Relaxed structures: F-43m ZnS(110) on Ia-3 Lu2O3(110)

4 cells of ZnS(110) on 1 of Lu2O3(110), with [1-1-1] along [1-1-1]; the film is strained by −4.7% and −4.7% in the plane and +4.1% along its normal. The learned potential PET-MAD placed the film on the substrate, for up to three pairs of terminations. DFT then relaxed up to 6 Å on each side of the interface, with the rest of the substrate held and the rest of the film rigid, and the same atoms of each slab alone.

The strained slab of F-43m ZnS(110) alone (40 S and 40 Zn atoms), relaxed in r2SCAN+rVV10:
80
Lattice="8.8676 0 0 -2.9559 8.3605 0 0 0 32" pbc="T T F"
S 8.053 2.069 6.921
S 5.097 4.159 6.921
S 2.141 6.249 6.921
S -0.815 8.339 6.921
Zn 1.313 1.943 7.534
Zn 7.225 4.033 7.534
Zn 4.269 6.123 7.534
Zn 1.313 8.213 7.534
Zn 7.457 1.224 8.979
Zn 4.501 3.314 8.979
Zn 1.545 5.404 8.979
Zn -1.411 7.494 8.979
S 5.176 1.134 9.136
S 2.22 3.224 9.136
S -0.736 5.314 9.136
S 5.176 7.404 9.136
S 2.201 0.058 11.033
S -0.754 2.148 11.033
S 5.157 4.239 11.033
S 2.201 6.329 11.033
Zn 4.478 0.143 11.096
Zn 1.522 2.233 11.096
Zn -1.434 4.323 11.096
Zn 4.478 6.413 11.096
S 5.177 1.127 13.039
Zn 7.448 1.204 13.038
S 2.221 3.217 13.039
Zn 4.492 3.294 13.038
S -0.735 5.307 13.039
Zn 1.536 5.384 13.038
S 5.177 7.397 13.039
Zn -1.42 7.474 13.038
S 2.221 0.082 15.014
Zn 4.492 0.159 15.014
S -0.735 2.172 15.014
Zn 1.536 2.249 15.014
Zn -1.42 4.339 15.014
S 5.177 4.262 15.014
S 2.221 6.352 15.014
Zn 4.492 6.429 15.014
S 5.177 1.127 16.99
Zn 7.448 1.204 16.99
S 2.221 3.217 16.99
Zn 4.492 3.294 16.99
S -0.735 5.307 16.99
Zn 1.536 5.384 16.99
S 5.177 7.397 16.99
Zn -1.42 7.474 16.99
S 2.221 0.082 18.966
Zn 4.492 0.159 18.966
S -0.735 2.172 18.966
Zn 1.536 2.249 18.966
Zn -1.42 4.339 18.966
S 5.177 4.262 18.966
S 2.221 6.352 18.966
Zn 4.492 6.429 18.966
Zn 7.436 1.185 20.902
Zn 4.48 3.276 20.902
Zn 1.524 5.366 20.902
Zn -1.432 7.456 20.902
S 5.162 1.103 20.969
S 2.206 3.193 20.969
S -0.75 5.284 20.969
S 5.161 7.374 20.969
S 2.223 0.087 22.861
S -0.733 2.178 22.861
S 5.179 4.268 22.861
S 2.223 6.358 22.861
Zn 4.502 0.175 23.018
Zn 1.546 2.265 23.018
Zn -1.41 4.356 23.018
Zn 4.502 6.446 23.018
Zn 7.222 0.891 24.454
Zn 4.266 2.981 24.454
Zn 1.31 5.071 24.454
Zn -1.646 7.161 24.454
S 5.101 1.026 25.066
S 2.145 3.116 25.066
S -0.811 5.206 25.066
S 5.101 7.296 25.066

The interface (40 Lu, 60 O, 40 S and 40 Zn atoms), relaxed in r2SCAN+rVV10:
180
Lattice="8.8676 0 0 -2.9559 8.3605 0 0 0 50.4" pbc="T T F"
O 4.967 0.748 6.861
Lu 1.667 4.94 6.934
O 3.803 4.956 6.939
O 5.231 7.742 6.862
O -0.438 5.33 7.029
Lu 4.214 2.812 7.126
Lu -1.708 7.018 7.147
O 1.951 2.932 7.203
Lu 7.052 1.133 7.306
O 6.278 3.157 7.254
Lu 4.241 6.384 8.44
O -0.742 8.266 8.471
O 1.949 6.173 8.601
Lu -1.437 4.136 8.691
O -0.464 2.188 8.756
Lu 1.444 8.334 8.774
O 6.373 6.112 8.869
O 6.568 0.085 9.132
Lu 1.635 1.945 9.072
O 3.904 2.103 9.116
Lu -1.287 7.152 10.434
O 6.369 3.146 10.482
O 3.954 5.439 10.454
Lu 7.564 1.327 10.645
O -0.446 5.077 10.575
O 1.973 3.367 10.734
Lu 1.678 5.506 10.666
O 0.82 0.745 10.831
O 0.807 7.6 10.818
Lu 4.249 3.291 10.882
Lu 7.194 4.319 12.236
O -2.252 6.504 12.241
O 3.788 8.356 12.156
O 3.659 1.77 12.391
Lu 1.478 2.09 12.476
Lu 4.434 6.27 12.476
O -0.704 2.41 12.561
O 2.252 6.037 12.711
Lu 1.674 8.222 12.716
O 5.079 4.185 12.796
Lu 7.586 0.906 14.046
O 2.123 3.41 14.122
O -0.832 4.946 14.13
O 0.971 0.819 14.207
Lu 4.238 2.858 14.286
Lu -1.674 7.038 14.286
O 5.463 1.048 14.45
O 4.941 7.134 14.442
O 0.449 7.459 14.365
Lu 1.282 5.364 14.526
O 5.208 4.094 15.776
O 7.896 2.046 15.861
Lu 1.282 2.229 15.856
O 2.507 6.411 16.011
Lu 4.434 0 16.096
Lu -1.478 4.18 16.096
O 3.405 1.95 16.181
Lu 4.63 6.132 16.336
O -1.985 6.315 16.331
O 0.703 4.267 16.416
O 0.971 1.226 17.75
Lu 4.63 2.997 17.666
O 0.449 7.312 17.742
O 5.463 0.901 17.827
Lu 7.586 1.322 17.906
Lu 1.674 5.503 17.906
O 4.941 7.541 17.985
O 6.744 3.414 18.062
O 3.788 4.951 18.07
Lu -1.674 7.454 18.146
O 0.815 4.169 19.383
Lu 4.237 0.142 19.484
O 3.666 2.321 19.49
O 6.615 5.95 19.646
Lu 1.476 2.079 19.714
Lu 4.441 6.273 19.717
O 2.269 6.598 19.764
Lu -1.275 4.036 19.941
O 8.144 1.847 19.959
O -0.849 8.348 20.01
Lu 1.705 5.104 21.259
O 5.087 0.812 21.395
O 3.967 4.997 21.435
O 5.073 7.574 21.439
Lu 4.226 2.861 21.553
O 2.045 2.97 21.648
Lu -1.672 7.046 21.562
O 6.353 3.311 21.654
O -0.45 5.24 21.694
Lu 7.226 1.196 21.833
O 2.284 0.041 22.8
O 2.065 6.385 22.841
O -0.333 2.385 23.018
Lu 4.186 6.437 23.098
Lu -1.453 4.162 23.215
Lu 1.457 8.315 23.278
Lu 1.68 1.871 23.433
O 6.358 6.069 23.587
O 6.58 0.098 23.724
O 3.844 2.145 23.678
Zn -1.857 6.92 25.244
Zn 7.184 0.837 25.41
Zn 4.314 2.876 25.42
S 3.583 5.058 25.436
S 6.575 3.039 25.532
S 0.453 7.111 25.543
S 0.582 0.771 25.619
Zn 1.473 5.231 26.063
S 3.547 1.933 27.433
S 6.493 6.077 27.437
S 3.48 8.158 27.417
Zn 4.237 5.999 27.487
Zn 1.189 8.099 27.511
Zn 1.281 1.705 27.563
S 0.555 3.896 27.594
Zn 7.12 3.908 27.567
Zn 7.117 0.706 29.428
S 0.533 0.8 29.516
Zn 4.186 2.841 29.466
S 6.462 2.893 29.503
Zn 1.258 4.945 29.524
S 3.529 5.027 29.462
Zn -1.731 6.994 29.453
S 0.548 7.108 29.484
Zn 1.238 1.795 31.456
S 3.51 1.871 31.456
Zn 7.15 3.885 31.456
S 0.554 3.962 31.456
Zn 4.194 5.975 31.456
S 6.466 6.052 31.456
Zn 1.238 8.065 31.456
S 3.51 8.142 31.456
Zn 7.15 0.75 33.432
S 0.554 0.826 33.432
Zn 4.194 2.84 33.432
S 6.466 2.916 33.432
Zn 1.238 4.93 33.432
S 3.51 5.007 33.432
Zn -1.718 7.02 33.432
S 0.554 7.097 33.432
Zn 1.238 1.795 35.407
S 3.51 1.871 35.408
Zn 7.15 3.885 35.407
S 0.554 3.962 35.408
Zn 4.194 5.975 35.407
S 6.466 6.052 35.408
Zn 1.238 8.065 35.407
S 3.51 8.142 35.408
Zn 7.15 0.75 37.383
S 0.554 0.826 37.384
Zn 4.194 2.84 37.383
S 6.466 2.916 37.384
Zn 1.238 4.93 37.383
S 3.51 5.007 37.384
Zn -1.718 7.02 37.383
S 0.554 7.097 37.384
Zn 1.252 1.812 39.319
Zn 7.163 3.902 39.319
Zn 4.208 5.992 39.319
Zn 1.252 8.082 39.319
S 3.527 1.894 39.386
S 0.571 3.984 39.386
S 6.483 6.074 39.386
S 3.527 8.164 39.386
S 0.549 0.822 41.279
S 6.461 2.912 41.279
S 3.505 5.002 41.279
S 0.549 7.093 41.279
Zn 7.138 0.735 41.435
Zn 4.182 2.825 41.435
Zn 1.226 4.915 41.435
Zn -1.73 7.005 41.435
Zn 4.414 0.022 42.871
Zn 1.458 2.112 42.871
Zn 7.37 4.202 42.871
Zn 4.414 6.292 42.871
S 3.58 1.976 43.483
S 0.624 4.066 43.483
S 6.536 6.156 43.483
S 3.58 8.247 43.483
